Relaxed structures: P63/mmc Ru(10-10) on P4/mmm NbRu(110)

5 cells of Ru(10-10) on 4 of NbRu(110), with [2-423] along [001]; the film is strained by +3.3% and −1.8% in the plane and −0.1% along its normal. The learned potential PET-MAD placed the film on the substrate, for up to three pairs of terminations. DFT then relaxed up to 6 Å on each side of the interface, with the rest of the substrate held and the rest of the film rigid, and the same atoms of each slab alone.

The interface (Nb24Ru74), relaxed in r2SCAN+rVV10:
98
Lattice="-6.7974 0 0 -3.3987 -8.5946 0 0 0 35.84" pbc="T T F"
Nb -6.885 -6.446 6.569
Nb -3.486 -6.446 6.569
Nb -6.885 -2.149 6.569
Nb -3.486 -2.149 6.569
Ru -8.402 -4.308 6.752
Ru -5.004 -4.308 6.752
Ru -5.004 -0.01 6.752
Ru -1.605 -0.01 6.752
Nb -6.776 -4.3 8.73
Nb -3.377 -4.3 8.73
Nb -6.776 -0.003 8.73
Nb -3.377 -0.003 8.73
Ru -8.524 -6.452 8.792
Ru -5.126 -6.452 8.792
Ru -5.126 -2.155 8.792
Ru -1.727 -2.155 8.792
Nb -6.807 -6.447 10.941
Nb -3.408 -6.447 10.941
Ru -8.484 -4.299 10.948
Ru -5.086 -4.299 10.948
Nb -6.807 -2.15 10.941
Nb -3.408 -2.15 10.941
Ru -5.085 -0.002 10.948
Ru -1.687 -0.002 10.948
Nb -3.401 -8.501 13.099
Ru -8.449 -6.441 13.077
Ru -5.144 -6.448 13.09
Nb -6.788 -4.358 13.102
Ru -5.305 -2.151 13.073
Ru -1.49 -2.131 13.078
Nb -3.392 -4.16 13.178
Nb -3.405 -0.158 13.199
Nb -3.398 -2.156 15.137
Ru -8.677 -8.578 15.182
Ru -8.299 -4.295 15.179
Ru -4.918 -8.561 15.297
Nb -6.746 -6.582 15.312
Nb -3.462 -6.276 15.265
Ru -5.295 -4.311 15.297
Nb -6.799 -2.133 15.304
Ru -8.527 -6.425 17.077
Nb -3.312 -4.008 17.298
Nb -3.496 -0.273 17.322
Ru -5.275 -2.13 17.354
Ru -1.523 -2.149 17.351
Ru -5.083 -6.437 17.538
Nb -10.086 -8.466 17.691
Nb -6.917 -4.415 17.698
Ru -7.445 -7.244 19.34
Ru -2.735 -5.619 19.345
Ru -4.839 -3.941 19.367
Ru -1.955 -0.344 19.37
Ru -6.795 -2.138 19.472
Ru -2.374 -2.998 20.059
Ru -4.418 -1.283 20.057
Ru -9.803 -8.126 20.227
Ru -5.09 -6.437 20.186
Ru -7.182 -4.743 20.231
Ru -6.454 -8.159 21.679
Ru -8.493 -6.436 21.72
Ru -3.736 -4.709 21.682
Ru -5.767 -3.006 21.7
Ru -1.024 -1.271 21.698
Ru -8.167 -3.843 22.448
Ru -3.394 -2.137 22.384
Ru -5.42 -0.432 22.446
Ru -4.085 -7.298 22.466
Ru -6.104 -5.574 22.467
Ru -7.476 -7.302 24.011
Ru -2.713 -5.569 24.011
Ru -4.746 -3.849 24.01
Ru -6.793 -2.137 24.009
Ru -2.044 -0.426 24.009
Ru -9.853 -8.155 24.77
Ru -5.095 -6.436 24.77
Ru -7.134 -4.717 24.77
Ru -2.376 -2.998 24.77
Ru -4.415 -1.279 24.77
Ru -6.454 -8.155 26.355
Ru -8.493 -6.436 26.355
Ru -3.735 -4.717 26.355
Ru -5.774 -2.998 26.355
Ru -1.016 -1.279 26.355
Ru -4.072 -7.294 27.126
Ru -6.111 -5.575 27.126
Ru -8.15 -3.856 27.126
Ru -3.392 -2.137 27.126
Ru -5.431 -0.418 27.126
Ru -7.473 -7.293 28.642
Ru -2.715 -5.574 28.642
Ru -4.754 -3.856 28.642
Ru -6.793 -2.137 28.642
Ru -2.035 -0.418 28.642
Ru -9.853 -8.155 29.292
Ru -5.094 -6.437 29.292
Ru -7.134 -4.718 29.292
Ru -2.375 -2.999 29.292
Ru -4.415 -1.28 29.292

The strained slab of P63/mmc Ru(10-10) alone (Ru50), relaxed in r2SCAN+rVV10:
50
Lattice="-6.7974 0 0 -3.3987 -8.5946 0 0 0 23.04" pbc="T T F"
Ru -7.455 -7.324 6.626
Ru -2.697 -5.605 6.626
Ru -4.737 -3.887 6.626
Ru -6.775 -2.167 6.626
Ru -2.018 -0.449 6.626
Ru -9.835 -8.183 7.267
Ru -5.076 -6.463 7.267
Ru -7.116 -4.745 7.267
Ru -2.357 -3.026 7.267
Ru -4.397 -1.307 7.267
Ru -6.436 -8.183 8.816
Ru -8.475 -6.464 8.816
Ru -3.717 -4.745 8.816
Ru -5.756 -3.026 8.816
Ru -0.998 -1.307 8.816
Ru -4.057 -7.324 9.559
Ru -6.096 -5.605 9.559
Ru -8.136 -3.886 9.559
Ru -3.377 -2.167 9.559
Ru -5.417 -0.448 9.559
Ru -7.456 -7.324 11.153
Ru -2.698 -5.605 11.153
Ru -4.737 -3.886 11.153
Ru -6.776 -2.167 11.153
Ru -2.018 -0.448 11.153
Ru -9.835 -8.183 11.894
Ru -5.077 -6.464 11.894
Ru -7.116 -4.745 11.894
Ru -2.358 -3.026 11.894
Ru -4.397 -1.307 11.894
Ru -6.436 -8.183 13.479
Ru -8.475 -6.464 13.479
Ru -3.717 -4.745 13.479
Ru -5.756 -3.026 13.479
Ru -0.998 -1.308 13.479
Ru -4.054 -7.322 14.249
Ru -6.093 -5.603 14.249
Ru -8.132 -3.884 14.249
Ru -3.374 -2.165 14.249
Ru -5.413 -0.446 14.249
Ru -7.455 -7.322 15.766
Ru -2.697 -5.603 15.766
Ru -4.736 -3.884 15.766
Ru -6.775 -2.165 15.766
Ru -2.017 -0.446 15.766
Ru -9.835 -8.184 16.416
Ru -5.076 -6.465 16.416
Ru -7.116 -4.746 16.416
Ru -2.357 -3.027 16.416
Ru -4.397 -1.308 16.416
